Relaxed structures from a DFT study of acetylacetone (enol) adsorbed on bare β-Ga2O3(010)

They can include metastable forms and reference structures, such as a clean host or a free molecule. Learned potentials proposed many of the starting structures, and made any amorphous part.

A slab (C5Ga48H8O74), relaxed in r2SCAN+rVV10 with the first 40 atoms held:
135
Lattice="11.595 0 0 -2.9132 11.8541 0 0 0 29" pbc="T T F"
O 1.456 0.069 5.014
O 7.253 0.069 5.014
O 1.499 3.641 5.036
O 7.296 3.641 5.036
O 4.134 3.983 5
O 9.931 3.983 5
O -1.263 7.878 5.001
O 4.535 7.878 5.001
O 1.372 8.219 5.035
O 7.17 8.219 5.035
O 1.415 11.791 5.014
O 7.213 11.791 5.014
Ga 1.415 1.8 5.404
Ga 7.213 1.8 5.404
Ga -0.049 4.481 5.366
Ga 5.748 4.481 5.366
Ga 2.92 7.38 5.366
Ga 8.718 7.38 5.366
Ga 1.456 10.06 5.404
Ga 7.253 10.06 5.404
Ga 4.34 0.983 6.488
Ga 10.137 0.983 6.488
Ga 3.006 4.064 6.47
Ga 8.803 4.064 6.47
Ga -0.135 7.796 6.471
Ga 5.663 7.796 6.471
Ga -1.469 10.877 6.488
Ga 4.329 10.877 6.488
O 0.099 5.854 6.574
O 5.896 5.854 6.574
O 2.772 6.006 6.574
O 8.57 6.006 6.574
O 0.068 2.008 6.723
O 5.866 2.008 6.723
O 2.818 2.07 6.684
O 8.616 2.07 6.684
O 0.053 9.79 6.684
O 5.85 9.79 6.684
O 2.803 9.852 6.723
O 8.6 9.852 6.723
O -1.314 7.772 8.041
O 4.293 0.043 8.129
O 7.292 0.014 8.062
O 10.078 0.005 8.09
O 1.575 3.875 8.134
O 7.346 3.881 8.142
O 4.179 4.084 8.073
O 9.976 4.067 8.057
O 4.495 7.79 8.079
O 1.302 7.978 8.11
O 7.12 7.978 8.107
O -1.427 11.83 8.121
Ga 1.341 1.889 8.226
Ga 7.104 1.915 8.236
Ga 0.011 4.897 8.186
Ga 5.795 4.939 8.207
Ga 8.665 6.931 8.186
Ga 2.865 6.955 8.197
Ga 1.519 9.979 8.229
Ga 7.345 9.957 8.237
Ga -0.131 7.793 9.52
Ga 5.725 7.861 9.542
Ga 4.319 10.82 9.53
Ga 10.113 0.984 9.618
Ga 8.807 4.021 9.559
Ga 3.004 4.053 9.582
O 0.084 9.776 9.643
O 5.886 9.788 9.631
Ga 4.317 1.044 9.697
O 0.112 1.894 9.688
O 5.952 1.858 9.73
O 8.563 2.037 9.698
O 2.743 2.058 9.703
O 0.097 5.896 9.7
O 8.603 5.919 9.689
O 2.881 5.984 9.736
O 5.806 5.964 9.727
O 2.718 9.935 9.711
O 8.513 9.991 9.728
Ga -1.459 10.838 9.678
O -1.378 7.856 10.994
O 7.339 3.856 11.118
O 4.268 3.966 11.057
O 10.085 3.957 11.062
O 1.377 8.002 11.139
O 7.14 7.98 11.08
O 4.165 0.003 11.203
Ga 1.306 1.865 11.21
O 1.59 3.854 11.165
Ga 1.402 9.954 11.233
O 4.46 11.665 11.164
O 10.06 0.072 11.256
Ga 7.165 1.837 11.268
Ga 0.043 4.942 11.325
Ga 5.815 4.924 11.299
Ga 2.893 6.938 11.342
Ga 8.683 6.9 11.286
O 4.339 8.156 11.274
O -1.404 11.806 11.263
Ga 7.451 9.981 11.359
Ga 4.324 10.108 12.195
Ga 10.221 1.475 12.439
Ga 8.751 4.143 12.396
Ga 3.023 4.17 12.449
Ga -0.105 7.749 12.371
Ga 5.838 7.708 12.449
O 6.081 1.808 12.715
O 0.249 2.021 12.713
O 0.032 9.572 12.664
O 8.592 9.765 12.739
Ga 5.068 0.379 12.781
O 8.704 2.33 12.813
O 2.897 5.908 12.812
O 8.644 5.878 12.775
O 0.002 6.017 12.778
O 5.778 5.974 12.772
O 2.643 10.364 12.799
Ga -1.478 10.656 12.762
O 5.898 9.527 12.857
O 3.011 2.461 13.094
O 3.94 0.696 14.28
H 3.144 0.011 14.351
C 3.262 2.015 14.406
O -1.087 11.418 14.419
H 5.133 3.038 14.521
H 7.949 11.852 14.79
C 1.27 0.648 15.042
C 1.976 1.777 15.146
C 4.219 2.95 15.11
H 3.752 3.932 15.221
C -0.094 0.411 15.582
H 1.55 2.633 15.652
H 11.06 1.326 15.974
H 4.459 2.574 16.105
H 8.606 11.503 16.364

A slab (C5Ga48H8O74), relaxed in r2SCAN+rVV10 with the first 40 atoms held:
135
Lattice="11.595 0 0 -2.9132 11.8541 0 0 0 29" pbc="T T F"
O 1.456 0.069 5.014
O 7.253 0.069 5.014
O 1.499 3.641 5.036
O 7.296 3.641 5.036
O 4.134 3.983 5
O 9.931 3.983 5
O -1.263 7.878 5.001
O 4.535 7.878 5.001
O 1.372 8.219 5.035
O 7.17 8.219 5.035
O 1.415 11.791 5.014
O 7.213 11.791 5.014
Ga 1.415 1.8 5.404
Ga 7.213 1.8 5.404
Ga -0.049 4.481 5.366
Ga 5.748 4.481 5.366
Ga 2.92 7.38 5.366
Ga 8.718 7.38 5.366
Ga 1.456 10.06 5.404
Ga 7.253 10.06 5.404
Ga 4.34 0.983 6.488
Ga 10.137 0.983 6.488
Ga 3.006 4.064 6.47
Ga 8.803 4.064 6.47
Ga -0.135 7.796 6.471
Ga 5.663 7.796 6.471
Ga -1.469 10.877 6.488
Ga 4.329 10.877 6.488
O 0.099 5.854 6.574
O 5.896 5.854 6.574
O 2.772 6.006 6.574
O 8.57 6.006 6.574
O 0.068 2.008 6.723
O 5.866 2.008 6.723
O 2.818 2.07 6.684
O 8.616 2.07 6.684
O 0.053 9.79 6.684
O 5.85 9.79 6.684
O 2.803 9.852 6.723
O 8.6 9.852 6.723
O -1.322 7.772 8.04
O 4.293 0.045 8.136
O 7.291 0.004 8.076
O 10.084 0.006 8.092
O 1.573 3.872 8.131
O 7.354 3.877 8.14
O 4.185 4.072 8.06
O 9.982 4.07 8.058
O 4.487 7.8 8.066
O 1.304 7.987 8.114
O 7.11 7.976 8.116
O -1.423 11.841 8.107
Ga 1.334 1.895 8.226
Ga 7.107 1.909 8.243
Ga 0.014 4.904 8.189
Ga 5.802 4.927 8.2
Ga 8.654 6.927 8.195
Ga 2.863 6.958 8.184
Ga 1.533 9.984 8.237
Ga 7.345 9.951 8.233
Ga -0.14 7.809 9.513
Ga 10.106 0.998 9.614
Ga 3.014 4.044 9.565
Ga 8.815 4.016 9.56
Ga 5.682 7.851 9.556
O 0.1 9.783 9.647
Ga -1.445 10.836 9.644
Ga 4.348 10.814 9.557
Ga 4.315 1.037 9.71
O 0.113 1.899 9.698
O 5.939 1.871 9.737
O 2.744 2.058 9.707
O 8.561 2.052 9.687
O 0.084 5.909 9.701
O 5.839 5.949 9.709
O 8.618 5.915 9.705
O 2.846 5.958 9.698
O 5.917 9.802 9.651
O 2.729 9.972 9.732
O 8.534 9.981 9.71
O 4.269 3.993 11.04
O -1.374 7.87 11.002
O 10.095 3.928 11.074
O 1.408 8.024 11.142
O 4.4 8.027 11.116
O 7.153 7.998 11.106
O 4.164 0.021 11.24
Ga 1.319 1.866 11.209
O 1.574 3.849 11.165
O 7.329 3.844 11.152
O 4.506 11.746 11.151
O -1.397 11.804 11.224
O 10.085 0.092 11.256
Ga 7.108 1.857 11.291
Ga 0.038 4.945 11.317
Ga 5.817 4.948 11.299
Ga 2.91 6.926 11.29
Ga 8.682 6.908 11.301
Ga 1.452 9.975 11.255
Ga 7.446 9.982 11.312
Ga -0.074 7.74 12.349
Ga 10.25 1.494 12.443
Ga 8.758 4.138 12.411
Ga 3.015 4.197 12.429
Ga 5.776 7.726 12.407
Ga 4.347 10.4 12.376
O 0.039 9.566 12.665
O 8.551 9.809 12.739
Ga -1.489 10.626 12.675
O 6.101 1.743 12.788
O 0.306 1.958 12.773
O 2.898 5.934 12.786
O 8.675 5.873 12.78
O 0.014 6.016 12.772
O 5.802 5.993 12.777
Ga 4.869 0.481 12.905
O 8.735 2.333 12.852
O 5.826 9.54 12.853
O 2.634 10.426 12.858
O 3.111 2.477 13.041
O -1.108 11.614 14.233
H 1.308 2.066 14.394
C 3.218 2.248 14.441
C 3.831 0.826 14.645
H 5.152 3.176 14.629
C 0.039 11.575 14.781
H 3.765 4.276 14.888
O 1.966 2.401 15.035
C 4.157 3.268 15.065
H 1.447 10.06 15.299
H 4.641 0.812 15.376
H -0.261 9.563 15.44
C 0.442 10.38 15.578
H 4.208 3.128 16.146
H 0.463 10.665 16.635

A slab (C5Ga48H8O74), relaxed in r2SCAN+rVV10 with the first 40 atoms held:
135
Lattice="11.595 0 0 -2.9132 11.8541 0 0 0 29" pbc="T T F"
O 1.456 0.069 5.014
O 7.253 0.069 5.014
O 1.499 3.641 5.036
O 7.296 3.641 5.036
O 4.134 3.983 5
O 9.931 3.983 5
O -1.263 7.878 5.001
O 4.535 7.878 5.001
O 1.372 8.219 5.035
O 7.17 8.219 5.035
O 1.415 11.791 5.014
O 7.213 11.791 5.014
Ga 1.415 1.8 5.404
Ga 7.213 1.8 5.404
Ga -0.049 4.481 5.366
Ga 5.748 4.481 5.366
Ga 2.92 7.38 5.366
Ga 8.718 7.38 5.366
Ga 1.456 10.06 5.404
Ga 7.253 10.06 5.404
Ga 4.34 0.983 6.488
Ga 10.137 0.983 6.488
Ga 3.006 4.064 6.47
Ga 8.803 4.064 6.47
Ga -0.135 7.796 6.471
Ga 5.663 7.796 6.471
Ga -1.469 10.877 6.488
Ga 4.329 10.877 6.488
O 0.099 5.854 6.574
O 5.896 5.854 6.574
O 2.772 6.006 6.574
O 8.57 6.006 6.574
O 0.068 2.008 6.723
O 5.866 2.008 6.723
O 2.818 2.07 6.684
O 8.616 2.07 6.684
O 0.053 9.79 6.684
O 5.85 9.79 6.684
O 2.803 9.852 6.723
O 8.6 9.852 6.723
O 4.198 4.074 8.048
O 9.988 4.061 8.048
O -1.313 7.786 8.049
O 4.285 0.009 8.089
O 10.101 0.027 8.119
O 1.566 3.876 8.133
O 7.359 3.87 8.123
O 4.476 7.787 8.06
O 1.31 7.986 8.123
O 7.099 7.978 8.116
O 4.382 11.847 8.09
O -1.424 11.85 8.104
Ga 1.313 1.899 8.241
Ga 7.132 1.899 8.245
Ga 0.006 4.914 8.189
Ga 5.819 4.926 8.192
Ga 2.857 6.941 8.196
Ga 8.659 6.949 8.191
Ga 1.545 9.954 8.248
Ga 7.333 9.966 8.234
Ga 3.023 4.042 9.524
Ga 8.808 4.015 9.539
Ga -0.138 7.835 9.545
Ga 5.662 7.834 9.547
Ga 4.326 1.013 9.6
Ga -1.451 10.836 9.63
Ga 4.348 10.838 9.602
Ga 10.124 1.016 9.669
O 5.953 1.837 9.746
O 8.568 2.042 9.67
O 2.771 2.076 9.67
O 0.068 5.934 9.686
O 2.835 5.939 9.72
O 5.819 5.929 9.709
O 8.605 5.916 9.685
O 0.103 9.809 9.669
O 5.901 9.787 9.661
O 2.717 10.009 9.746
O 8.545 9.95 9.697
O 0.141 1.888 9.761
O 4.264 3.929 11.05
O 10.083 3.967 11.035
O -1.411 7.869 11.025
O 7.313 3.842 11.096
O 1.329 8.007 11.114
O 4.395 7.966 11.093
O 7.152 7.96 11.117
O 4.204 0.092 11.221
O 1.463 3.86 11.174
O 4.458 11.732 11.244
O -1.385 11.838 11.198
O 7.145 11.843 11.23
Ga 7.149 1.839 11.33
Ga 1.377 1.89 11.258
Ga 5.809 4.931 11.3
Ga -0.023 5.019 11.309
Ga 2.855 6.946 11.315
Ga 8.675 6.854 11.308
Ga 7.443 9.914 11.287
Ga 1.488 10.001 11.334
Ga 8.752 4.063 12.349
Ga 4.391 1.45 12.426
Ga 2.93 4.167 12.356
Ga 5.754 7.694 12.402
Ga -0.117 7.798 12.383
Ga 4.271 10.284 12.375
Ga -1.511 10.688 12.645
O 8.661 2.226 12.656
O 2.841 2.317 12.723
O -0.02 9.628 12.712
Ga 9.982 0.966 12.766
O 6 1.951 12.799
O 8.657 5.792 12.776
O 2.871 5.884 12.783
O 5.779 5.964 12.782
O -0.011 6.06 12.79
O 5.82 9.505 12.845
O 2.637 9.905 12.792
O 8.528 9.864 12.751
O 0.181 1.768 12.863
O 1.427 0.164 14.107
C 0.447 1.265 14.166
C 10.683 0.689 14.619
H 1.984 2.624 14.798
H -1.809 11.427 14.923
H 10.1 1.452 15.148
C 0.99 2.316 15.107
H 0.323 3.179 15.11
H 6.191 10.026 15.069
C 7.771 11.319 15.428
O 8.83 10.76 15.754
C 6.468 10.742 15.852
H 5.682 11.495 15.913
H 1.043 1.907 16.117
H 6.575 10.205 16.792

A slab (C5Ga48H8O74), relaxed in r2SCAN+rVV10 with the first 40 atoms held:
135
Lattice="11.595 0 0 -2.9132 11.8541 0 0 0 29" pbc="T T F"
O 1.456 0.069 5.014
O 7.253 0.069 5.014
O 1.499 3.641 5.036
O 7.296 3.641 5.036
O 4.134 3.983 5
O 9.931 3.983 5
O -1.263 7.878 5.001
O 4.535 7.878 5.001
O 1.372 8.219 5.035
O 7.17 8.219 5.035
O 1.415 11.791 5.014
O 7.213 11.791 5.014
Ga 1.415 1.8 5.404
Ga 7.213 1.8 5.404
Ga -0.049 4.481 5.366
Ga 5.748 4.481 5.366
Ga 2.92 7.38 5.366
Ga 8.718 7.38 5.366
Ga 1.456 10.06 5.404
Ga 7.253 10.06 5.404
Ga 4.34 0.983 6.488
Ga 10.137 0.983 6.488
Ga 3.006 4.064 6.47
Ga 8.803 4.064 6.47
Ga -0.135 7.796 6.471
Ga 5.663 7.796 6.471
Ga -1.469 10.877 6.488
Ga 4.329 10.877 6.488
O 0.099 5.854 6.574
O 5.896 5.854 6.574
O 2.772 6.006 6.574
O 8.57 6.006 6.574
O 0.068 2.008 6.723
O 5.866 2.008 6.723
O 2.818 2.07 6.684
O 8.616 2.07 6.684
O 0.053 9.79 6.684
O 5.85 9.79 6.684
O 2.803 9.852 6.723
O 8.6 9.852 6.723
O 4.184 4.072 8.044
O 4.48 7.796 8.049
O 4.294 0.014 8.11
O 10.087 0.011 8.092
O 1.554 3.867 8.128
O 7.365 3.882 8.116
O 9.985 4.071 8.061
O -1.322 7.794 8.055
O 1.302 7.986 8.123
O 7.108 7.992 8.127
O -1.414 11.847 8.09
O 4.372 11.838 8.114
Ga 7.131 1.897 8.236
Ga 0.008 4.918 8.195
Ga 5.805 4.913 8.191
Ga 2.863 6.95 8.185
Ga 8.652 6.941 8.192
Ga 1.55 9.964 8.222
Ga 7.336 9.961 8.25
Ga 1.326 1.899 8.254
Ga 3.003 4.018 9.534
Ga 8.797 4.031 9.549
Ga -0.141 7.819 9.535
Ga 5.659 7.842 9.541
Ga 4.327 1.016 9.649
Ga 10.114 1.013 9.61
Ga -1.457 10.854 9.608
O 5.929 1.896 9.704
O 2.77 2.042 9.675
O 8.563 2.062 9.668
O 0.027 5.922 9.715
O 2.797 5.923 9.676
O 5.86 5.941 9.688
O 8.658 5.946 9.713
O 0.106 9.796 9.672
O 5.897 9.816 9.679
O 2.743 9.964 9.72
Ga 4.348 10.855 9.66
O 0.156 1.826 9.758
O 8.516 10.019 9.751
O 4.262 3.996 11.009
O 4.388 7.892 11.037
O 1.519 3.845 11.112
O 7.331 3.908 11.085
O 10.07 3.905 11.081
O -1.383 7.957 11.079
O 1.384 7.98 11.12
O 7.156 8.014 11.111
O 4.287 0.017 11.238
O 9.984 0.098 11.245
Ga 1.526 9.951 11.204
O -1.317 11.757 11.238
Ga 7.039 1.942 11.299
Ga 0.007 4.923 11.311
Ga 5.791 4.976 11.302
Ga 2.892 6.846 11.293
Ga 8.672 6.935 11.307
Ga 7.33 10.004 11.348
O 4.365 11.842 11.255
Ga 1.358 1.853 11.355
Ga 10.158 1.513 12.411
Ga 2.97 4.079 12.364
Ga 8.716 4.165 12.386
Ga -0.033 7.699 12.375
Ga 5.716 7.761 12.358
Ga -1.476 10.371 12.426
Ga 4.382 1.23 12.646
O 5.889 2.146 12.695
O 2.86 2.256 12.725
O 5.806 9.589 12.708
Ga 4.402 10.733 12.704
O 0.198 1.922 12.811
O 8.624 2.352 12.823
O 2.87 5.814 12.778
O 8.689 5.893 12.785
O 0.002 5.977 12.785
O 5.805 6.032 12.774
O 0.091 9.54 12.776
O 2.763 9.853 12.755
O 8.495 9.906 12.802
H 2.233 10.248 13.471
O 4.473 0.045 14.159
O 4.557 11.699 14.277
C 4.685 0.584 15.322
C 7.21 0.554 15.297
H 8.697 2.018 15.314
H 2.87 1.67 15.416
H 9.236 0.463 15.945
C 5.943 0.803 15.861
C 8.407 1.172 15.945
C 3.459 1.01 16.061
H 2.838 0.129 16.244
H 5.963 1.322 16.809
H 3.679 1.504 17.004
H 8.209 1.533 16.951

A slab (C5Ga48H8O74), relaxed in r2SCAN+rVV10 with the first 40 atoms held:
135
Lattice="11.595 0 0 -2.9132 11.8541 0 0 0 29" pbc="T T F"
O 1.456 0.069 5.014
O 7.253 0.069 5.014
O 1.499 3.641 5.036
O 7.296 3.641 5.036
O 4.134 3.983 5
O 9.931 3.983 5
O -1.263 7.878 5.001
O 4.535 7.878 5.001
O 1.372 8.219 5.035
O 7.17 8.219 5.035
O 1.415 11.791 5.014
O 7.213 11.791 5.014
Ga 1.415 1.8 5.404
Ga 7.213 1.8 5.404
Ga -0.049 4.481 5.366
Ga 5.748 4.481 5.366
Ga 2.92 7.38 5.366
Ga 8.718 7.38 5.366
Ga 1.456 10.06 5.404
Ga 7.253 10.06 5.404
Ga 4.34 0.983 6.488
Ga 10.137 0.983 6.488
Ga 3.006 4.064 6.47
Ga 8.803 4.064 6.47
Ga -0.135 7.796 6.471
Ga 5.663 7.796 6.471
Ga -1.469 10.877 6.488
Ga 4.329 10.877 6.488
O 0.099 5.854 6.574
O 5.896 5.854 6.574
O 2.772 6.006 6.574
O 8.57 6.006 6.574
O 0.068 2.008 6.723
O 5.866 2.008 6.723
O 2.818 2.07 6.684
O 8.616 2.07 6.684
O 0.053 9.79 6.684
O 5.85 9.79 6.684
O 2.803 9.852 6.723
O 8.6 9.852 6.723
O -1.328 7.785 8.046
O 4.297 0.018 8.1
O 7.294 0.002 8.085
O 10.085 -0.001 8.084
O 1.557 3.873 8.115
O 7.344 3.874 8.131
O 4.18 4.079 8.052
O 9.981 4.066 8.052
O 4.477 7.804 8.053
O 1.293 7.988 8.116
O 7.11 7.99 8.136
O -1.426 11.822 8.142
Ga 0.007 4.91 8.187
Ga 5.797 4.923 8.196
Ga 8.658 6.927 8.193
Ga 2.851 6.957 8.184
Ga 1.528 9.967 8.247
Ga 7.361 9.957 8.221
Ga 1.334 1.882 8.255
Ga 7.119 1.906 8.255
Ga 2.98 4.04 9.532
Ga 8.798 3.992 9.537
Ga -0.147 7.828 9.535
Ga 5.651 7.845 9.536
Ga 4.301 1.022 9.632
Ga 10.118 1.013 9.589
O 8.576 2.054 9.644
Ga 4.317 10.864 9.597
O 2.757 2.064 9.66
O 0.013 5.916 9.696
O 8.593 5.892 9.69
O 2.825 5.959 9.697
O 5.828 5.951 9.702
O 0.094 9.801 9.682
O 5.895 9.82 9.68
O 2.729 9.966 9.732
O 8.529 10.016 9.73
Ga -1.437 10.869 9.729
O 5.939 1.839 9.751
O 0.142 1.853 9.751
O 4.237 3.98 11.019
O -1.424 7.879 11.008
O 7.242 3.833 11.134
O 1.477 3.897 11.086
O 10.021 3.908 11.096
O 1.329 7.983 11.105
O 4.396 7.975 11.091
O 7.155 8.002 11.102
O 4.202 0.024 11.191
O 10.022 0.078 11.227
Ga 7.323 9.997 11.203
O 4.431 11.769 11.234
Ga -0.045 4.958 11.308
Ga 5.757 4.962 11.294
Ga 2.859 6.923 11.305
Ga 8.661 6.879 11.274
Ga 1.503 9.96 11.321
Ga 1.307 1.916 11.362
Ga 6.97 1.856 11.403
O -1.398 11.816 11.36
Ga 2.918 4.144 12.348
Ga 10.111 1.522 12.371
Ga 8.646 4.132 12.383
Ga -0.123 7.732 12.357
Ga 5.757 7.716 12.372
Ga 4.299 10.334 12.366
Ga 4.227 1.198 12.627
O 8.598 9.862 12.645
O 2.79 2.337 12.68
O -0.01 9.524 12.744
O 5.84 1.873 12.844
O 0.124 1.985 12.807
O 8.545 2.293 12.784
O 2.863 5.871 12.774
O 8.618 5.866 12.774
O -0.055 6.007 12.781
O 5.781 5.996 12.785
O 5.887 9.564 12.79
O 2.682 9.872 12.786
Ga -1.317 10.788 12.893
H 8.105 9.899 13.473
O 3.363 0.026 13.895
O -2.019 11.097 14.645
H 5.596 0.782 14.989
H 2.777 10.881 14.958
C 0.83 11.566 15.086
C 2.265 11.727 15.43
C -1.447 10.955 15.786
C -0.081 11.081 16.021
H 2.431 11.705 16.505
H 8.701 9.706 16.71
C -2.381 10.649 16.912
H 0.283 10.873 17.015
H 8.449 11.427 16.955
H -1.87 10.586 17.869
